Relaxed structures: Fddd Sc2Se3(001) on Pnma YAlO3(001)

2 cells of Sc2Se3(001) on 2 of YAlO3(001), with [100] along [010]; the film is strained by −2.1% and −4.3% in the plane and +1.8% along its normal. The learned potential PET-MAD placed the film on the substrate, for up to three pairs of terminations. DFT then relaxed up to 6 Å on each side of the interface, with the rest of the substrate held and the rest of the film rigid, and the same atoms of each slab alone.

The interface (28 Al, 84 O, 32 Sc, 48 Se and 28 Y atoms), relaxed in r2SCAN+rVV10:
220
Lattice="0 7.3587 0 -10.6164 0 0 0 0 53.76" pbc="T T F"
O -8.899 0.129 6.624
O -3.591 0.129 6.624
O -8.899 3.551 6.622
O -3.59 3.551 6.622
O -10.599 5.519 7.164
O -5.291 5.519 7.164
Y -8.189 5.521 7.43
Y -2.881 5.521 7.43
Y -7.851 1.843 7.46
Y -2.543 1.843 7.46
Al -10.458 3.725 7.586
Al -5.15 3.725 7.586
Al -10.459 7.313 7.587
Al -5.151 7.313 7.587
O -5.518 1.84 7.656
O -0.21 1.84 7.656
O -6.829 3.954 8.549
O -1.521 3.954 8.549
O -6.828 7.083 8.551
O -1.52 7.083 8.551
O -9.535 3.957 9.14
O -4.227 3.957 9.14
O -9.534 7.078 9.138
O -4.226 7.078 9.138
O -8.104 1.839 9.671
O -2.796 1.839 9.671
Y -5.6 5.519 10.017
Y -0.292 5.519 10.017
Al -7.952 0.001 10.103
Al -2.644 0.001 10.103
Al -7.952 3.677 10.103
Al -2.644 3.677 10.103
Y -10.363 1.84 10.158
Y -5.055 1.84 10.158
O -7.826 5.518 10.529
O -2.518 5.518 10.529
O -6.411 0.337 11.175
O -1.103 0.337 11.175
O -6.411 3.342 11.175
O -1.103 3.342 11.175
O -9.051 0.328 11.646
O -3.743 0.328 11.646
O -9.051 3.351 11.646
O -3.743 3.351 11.646
O -10.505 5.519 12.261
O -5.197 5.519 12.261
Y -7.686 1.84 12.629
Y -2.378 1.84 12.629
Al -5.308 0 12.69
Al 0 0 12.69
Al -5.308 3.679 12.69
Al 0 3.679 12.69
Y -8.239 5.519 12.751
Y -2.93 5.519 12.751
O -5.419 1.84 13.12
O -0.111 1.84 13.12
O -6.864 4.001 13.756
O -1.556 4.001 13.756
O -6.864 7.037 13.756
O -1.556 7.037 13.756
O -9.518 4.001 14.208
O -4.21 4.001 14.208
O -9.518 7.037 14.208
O -4.21 7.037 14.208
O -8.073 1.84 14.845
O -2.765 1.84 14.845
Y -5.585 5.519 15.213
Y -0.276 5.519 15.213
Al -7.962 0 15.274
Al -2.654 0 15.274
Y -10.34 1.84 15.335
Y -5.032 1.84 15.335
Al -7.962 3.679 15.274
Al -2.654 3.679 15.274
O -7.851 5.519 15.703
O -2.543 5.519 15.703
O -6.406 0.322 16.34
O -1.098 0.322 16.34
O -6.406 3.357 16.34
O -1.098 3.357 16.34
O -9.06 0.322 16.792
O -3.752 0.322 16.792
O -9.06 3.357 16.792
O -3.752 3.357 16.792
O -10.505 5.519 17.429
O -5.197 5.519 17.429
Y -7.686 1.84 17.797
Y -2.378 1.84 17.797
Al -5.308 0 17.858
Al 0 0 17.858
Al -5.308 3.679 17.858
Al 0 3.679 17.858
Y -8.239 5.519 17.919
Y -2.93 5.519 17.919
O -5.419 1.84 18.288
O -0.111 1.84 18.288
O -6.863 4.004 18.918
O -1.578 3.99 18.884
O -6.871 7.034 18.897
O -1.582 7.047 18.878
O -9.506 4.005 19.387
O -4.221 3.96 19.413
O -9.502 7.028 19.371
O -4.218 7.081 19.403
O -8.098 1.845 20.029
O -2.755 1.841 20.064
Al -2.636 0.007 20.444
Al -2.631 3.673 20.446
Y -5.588 5.529 20.353
Y -0.268 5.524 20.363
Al -7.964 7.35 20.441
Y -5 1.838 20.467
Al -7.967 3.69 20.458
Y -10.352 1.851 20.553
O -2.607 5.52 20.792
O -7.802 5.522 20.894
O -1.051 0.16 21.366
O -6.337 0.313 21.383
O -1.053 3.533 21.39
O -6.378 3.357 21.453
O -9.058 0.335 21.986
O -9.028 3.369 22.051
O -3.684 0.283 22.153
O -3.671 3.379 22.155
O -10.281 5.531 22.654
O -5.169 5.496 22.651
Al -5.36 3.619 22.924
Al -0.074 3.704 22.912
Al -0.063 7.355 22.876
Al -5.41 0.02 22.951
Y -7.717 1.782 23.017
Y -2.852 5.523 22.987
O -0.22 1.849 23.164
Y -7.939 5.47 23.209
Y -2.407 1.821 23.418
O -5.389 1.819 23.468
O -6.921 7.21 23.887
O -1.45 7.036 24.019
O -6.717 3.789 24.119
O -1.423 4.122 24.079
Sc -1.142 5.662 25.581
Se -8.914 2.187 25.679
Sc -6.22 2.467 25.672
Se -9.144 5.85 25.741
Se -3.859 5.867 25.728
Se -3.588 2.269 25.892
Se -1.067 0.289 27.576
Sc -9.009 0.364 27.621
Se -6.342 0.436 27.557
Sc -3.699 0.342 27.68
Sc -9.03 4.012 27.651
Se -1.052 3.962 27.716
Se -6.36 4.13 27.714
Sc -3.694 4.089 27.765
Se -9.027 2.187 29.574
Sc -6.362 2.184 29.59
Se -3.705 2.184 29.621
Se -8.986 5.874 29.564
Se -3.697 5.926 29.647
Sc -1.025 5.883 29.586
Se -1.049 0.349 31.577
Sc -9.006 0.353 31.569
Se -6.35 0.352 31.58
Se -6.357 4.028 31.577
Sc -3.698 4.032 31.569
Se -1.041 4.031 31.58
Se -9.007 2.215 33.511
Sc -6.351 2.192 33.517
Se -3.697 2.168 33.511
Sc -1.043 2.189 33.506
Se -9.005 5.847 33.511
Sc -6.351 5.868 33.506
Se -3.699 5.894 33.511
Sc -1.043 5.872 33.517
Se -6.348 0.349 35.444
Se -1.051 0.351 35.445
Se -6.359 4.03 35.445
Se -1.039 4.028 35.444
Sc -9.006 0.352 35.453
Sc -3.698 4.031 35.453
Se -9.004 2.189 37.435
Se -3.703 2.194 37.435
Sc -1.045 2.191 37.426
Se -9.011 5.873 37.435
Sc -6.353 5.87 37.426
Se -3.695 5.869 37.435
Se -1.044 0.328 39.37
Sc -9.006 0.35 39.374
Se -6.352 0.375 39.366
Sc -3.697 0.353 39.362
Sc -9.005 4.032 39.362
Se -6.352 4.007 39.37
Sc -3.698 4.029 39.374
Se -1.044 4.055 39.366
Se -9.004 2.191 41.301
Se -3.704 2.19 41.301
Sc -1.045 2.192 41.31
Se -9.012 5.869 41.301
Sc -6.353 5.871 41.31
Se -3.695 5.871 41.301
Sc -3.702 0.352 43.21
Sc -9.01 4.032 43.21
Se -1.051 0.346 43.286
Se -6.35 0.355 43.282
Se -6.359 4.026 43.286
Se -1.041 4.035 43.282
Se -9.002 2.103 45.124
Se -3.709 2.285 45.12
Se -3.693 5.783 45.124
Se -9.017 5.964 45.12
Sc -6.356 2.193 45.28
Sc -1.046 2.195 45.27
Sc -6.355 5.874 45.27
Sc -1.048 5.873 45.28
Sc -3.704 0.356 46.805
Sc -9.012 4.035 46.805
Se -1.179 0.347 47.194
Se -6.229 0.355 47.194
Se -6.487 4.026 47.194
Se -0.921 4.034 47.194

The strained slab of Fddd Sc2Se3(001) alone (32 Sc and 48 Se atoms), relaxed in r2SCAN+rVV10:
80
Lattice="0 7.3587 0 -10.6164 0 0 0 0 34.56" pbc="T T F"
Se -8.866 2.175 6.515
Se -3.815 2.168 6.515
Se -9.123 5.847 6.515
Se -3.558 5.854 6.515
Sc -6.341 2.172 6.877
Sc -1.033 5.851 6.877
Sc -8.995 0.332 8.445
Sc -3.687 0.333 8.436
Sc -8.995 4.012 8.437
Sc -3.687 4.012 8.447
Se -6.333 0.254 8.575
Se -1.04 0.409 8.576
Se -1.025 3.933 8.575
Se -6.348 4.089 8.576
Se -8.996 2.171 10.422
Se -3.686 2.171 10.423
Se -8.994 5.851 10.422
Se -3.687 5.851 10.423
Sc -6.341 2.17 10.501
Sc -1.032 5.85 10.501
Sc -8.995 0.333 12.409
Se -6.338 0.332 12.419
Se -1.037 0.33 12.417
Se -6.345 4.009 12.417
Sc -3.686 4.013 12.409
Se -1.03 4.011 12.419
Sc -1.032 2.169 14.346
Sc -6.34 5.849 14.346
Se -3.685 2.149 14.351
Se -8.995 2.196 14.351
Sc -6.339 2.173 14.357
Se -8.993 5.828 14.351
Se -3.687 5.875 14.351
Sc -1.031 5.852 14.357
Sc -8.995 0.333 16.293
Se -6.336 0.33 16.284
Se -1.039 0.332 16.284
Se -6.348 4.011 16.284
Sc -3.686 4.012 16.293
Se -1.028 4.009 16.284
Se -8.992 2.17 18.275
Se -3.691 2.175 18.275
Sc -1.033 2.171 18.265
Se -3.684 5.849 18.275
Se -8.999 5.854 18.275
Sc -6.341 5.851 18.265
Sc -8.995 0.331 20.214
Sc -3.685 0.334 20.202
Se -1.032 0.309 20.209
Se -6.34 0.356 20.206
Sc -8.994 4.013 20.202
Se -6.341 3.988 20.209
Sc -3.687 4.01 20.214
Se -1.032 4.035 20.206
Se -8.992 2.172 22.14
Se -3.692 2.17 22.141
Sc -1.033 2.172 22.15
Se -9 5.85 22.141
Sc -6.341 5.852 22.15
Se -3.684 5.851 22.14
Sc -3.69 0.333 24.049
Sc -8.998 4.012 24.049
Se -6.338 0.336 24.121
Se -1.039 0.327 24.125
Se -6.347 4.006 24.125
Se -1.03 4.015 24.121
Se -8.99 2.084 25.963
Se -3.697 2.265 25.96
Se -3.682 5.763 25.963
Se -9.006 5.945 25.96
Sc -6.344 2.174 26.119
Sc -1.035 2.175 26.11
Sc -6.343 5.855 26.11
Sc -1.036 5.853 26.119
Sc -3.692 0.337 27.644
Sc -9 4.016 27.644
Se -6.218 0.335 28.034
Se -1.167 0.328 28.034
Se -6.476 4.007 28.034
Se -0.91 4.015 28.034

The interface (28 Al, 84 O, 32 Sc, 48 Se and 28 Y atoms), relaxed in r2SCAN+rVV10:
220
Lattice="0 7.3587 0 -10.6164 0 0 0 0 53.76" pbc="T T F"
O -7.224 0.106 6.548
O -1.916 0.106 6.548
O -8.912 3.605 6.636
O -3.604 3.605 6.636
O -10.472 5.619 7.148
O -5.163 5.619 7.148
Y -7.856 1.975 7.534
Y -2.548 1.975 7.534
Y -8.159 5.644 7.475
Y -2.851 5.644 7.475
Al -10.424 3.791 7.619
Al -5.116 3.791 7.619
Al -5.666 7.308 7.576
Al -0.358 7.308 7.576
O -5.422 1.831 7.742
O -0.114 1.831 7.742
O -6.816 3.99 8.505
O -1.508 3.99 8.505
O -6.749 6.945 8.93
O -1.44 6.945 8.93
O -9.423 7.127 8.961
O -4.115 7.127 8.961
O -9.529 3.94 9.201
O -4.221 3.94 9.201
O -8.046 1.857 9.762
O -2.738 1.857 9.762
Y -5.52 5.529 10.137
Y -0.212 5.529 10.137
Y -10.365 1.824 10.189
Y -5.057 1.824 10.189
Al -7.955 3.687 10.203
Al -2.647 3.687 10.203
Al -7.955 7.352 10.208
Al -2.647 7.352 10.208
O -7.866 5.495 10.651
O -2.558 5.495 10.651
O -6.384 3.365 11.23
O -1.076 3.365 11.23
O -6.432 0.361 11.329
O -1.124 0.361 11.329
O -9.096 0.319 11.673
O -3.788 0.319 11.673
O -9.049 3.343 11.737
O -3.74 3.343 11.737
O -10.505 5.519 12.355
O -5.197 5.519 12.355
Y -7.686 1.84 12.724
Y -2.378 1.84 12.724
Al -5.308 0 12.785
Al 0 0 12.785
Al -5.308 3.679 12.785
Al 0 3.679 12.785
Y -8.239 5.519 12.845
Y -2.93 5.519 12.845
O -5.419 1.84 13.214
O -0.111 1.84 13.214
O -6.864 4.001 13.851
O -1.556 4.001 13.851
O -6.864 7.037 13.851
O -1.556 7.037 13.851
O -9.518 4.001 14.302
O -4.21 4.001 14.302
O -9.518 7.037 14.302
O -4.21 7.037 14.302
O -8.073 1.84 14.939
O -2.765 1.84 14.939
Y -5.585 5.519 15.308
Y -0.276 5.519 15.308
Al -7.962 0 15.369
Al -2.654 0 15.369
Y -10.34 1.84 15.429
Y -5.032 1.84 15.429
Al -7.962 3.679 15.369
Al -2.654 3.679 15.369
O -7.851 5.519 15.798
O -2.543 5.519 15.798
O -6.406 0.322 16.435
O -1.098 0.322 16.435
O -6.406 3.357 16.435
O -1.098 3.357 16.435
O -9.06 0.322 16.886
O -3.752 0.322 16.886
O -9.06 3.357 16.886
O -3.752 3.357 16.886
O -10.505 5.519 17.523
O -5.197 5.519 17.523
Y -7.686 1.84 17.892
Y -2.378 1.84 17.892
Al -5.308 0 17.953
Al 0 0 17.953
Al -5.308 3.679 17.953
Al 0 3.679 17.953
Y -8.239 5.519 18.013
Y -2.93 5.519 18.013
O -5.419 1.84 18.382
O -0.111 1.84 18.382
O -6.884 4.003 18.977
O -1.563 4.009 18.998
O -6.885 7.036 18.969
O -1.56 7.025 19.015
O -9.523 3.974 19.495
O -4.189 4.008 19.471
O -4.191 7.032 19.479
O -9.521 7.061 19.493
O -8.051 1.84 20.13
O -2.797 1.836 20.147
Al -7.934 0.007 20.532
Al -2.651 3.682 20.529
Y -5.591 5.519 20.45
Y -0.271 5.513 20.453
Y -10.287 1.845 20.595
Y -5.051 1.831 20.628
Al -7.944 3.671 20.553
Al -2.663 7.349 20.558
O -7.891 5.521 20.927
O -2.516 5.512 21.012
O -6.322 0.165 21.426
O -6.335 3.52 21.441
O -1.073 0.298 21.522
O -1.04 3.382 21.48
O -9.002 0.298 22.149
O -3.74 3.376 22.133
O -3.731 0.294 22.175
O -8.994 3.377 22.185
O -10.397 5.539 22.798
O -5.097 5.499 22.84
Al -5.447 0.023 23.024
Al -0.052 0.033 22.994
Al -5.415 3.631 22.98
Y -2.349 1.895 23.113
Al -0.082 3.661 23.05
Y -8.131 5.532 23.119
Y -2.843 5.473 23.236
O -5.561 1.844 23.303
O -0.043 1.83 23.425
Y -7.872 1.741 23.547
O -1.621 3.846 23.96
O -6.941 7.111 24.004
O -6.872 3.878 24.087
O -1.516 7.152 24.089
Se -9.34 0.25 25.831
Se -4.017 0.317 25.777
Se -9.369 4 25.788
Se -4.072 4.019 25.802
Sc -1.359 0.18 25.994
Sc -6.68 4.134 26.007
Sc -9.352 2.149 27.702
Se -6.685 2.134 27.71
Sc -4.024 2.15 27.68
Se -1.387 2.182 27.743
Sc -4.039 5.847 27.74
Se -1.372 5.714 27.838
Sc -9.333 5.809 27.764
Se -6.699 5.966 27.875
Se -9.346 0.317 29.671
Se -4.038 0.334 29.674
Sc -1.386 0.317 29.703
Se -9.341 3.975 29.675
Sc -6.68 3.981 29.705
Se -4.032 3.982 29.664
Sc -9.342 2.148 31.649
Sc -4.034 5.828 31.649
Se -6.686 2.147 31.659
Se -1.385 2.144 31.657
Se -6.693 5.824 31.657
Se -1.378 5.826 31.659
Se -9.341 0.284 33.591
Sc -6.688 0.305 33.586
Se -4.035 0.331 33.591
Sc -1.379 0.308 33.596
Se -9.343 4.011 33.591
Sc -6.687 3.988 33.596
Se -4.033 3.964 33.591
Sc -1.38 3.984 33.586
Sc -9.343 2.147 35.532
Se -6.684 2.144 35.524
Se -1.387 2.147 35.524
Se -6.696 5.826 35.524
Sc -4.034 5.827 35.532
Se -1.376 5.824 35.524
Se -9.348 0.31 37.515
Sc -6.689 0.307 37.505
Se -4.032 0.305 37.514
Se -9.34 3.985 37.514
Se -4.039 3.99 37.515
Sc -1.381 3.986 37.505
Sc -4.033 2.148 39.442
Se -1.38 2.124 39.449
Se -6.689 2.171 39.446
Sc -9.342 5.828 39.442
Se -6.689 5.803 39.449
Se -1.38 5.85 39.446
Sc -9.343 2.146 39.454
Sc -4.035 5.825 39.454
Se -9.348 0.306 41.381
Sc -6.689 0.308 41.39
Se -4.032 0.307 41.38
Se -9.34 3.987 41.38
Se -4.04 3.985 41.381
Sc -1.381 3.987 41.39
Sc -4.038 2.148 43.289
Sc -9.346 5.827 43.289
Se -1.387 2.142 43.365
Se -6.686 2.151 43.361
Se -6.695 5.821 43.365
Se -1.378 5.83 43.361
Se -4.03 0.22 45.203
Se -9.354 0.401 45.2
Se -9.338 3.899 45.203
Se -4.045 4.08 45.2
Sc -6.691 0.311 45.349
Sc -1.383 3.99 45.349
Sc -1.384 0.31 45.359
Sc -6.692 3.989 45.359
Sc -4.04 2.152 46.884
Sc -9.348 5.831 46.884
Se -1.515 2.142 47.273
Se -6.566 2.15 47.273
Se -6.824 5.822 47.273
Se -1.258 5.83 47.273
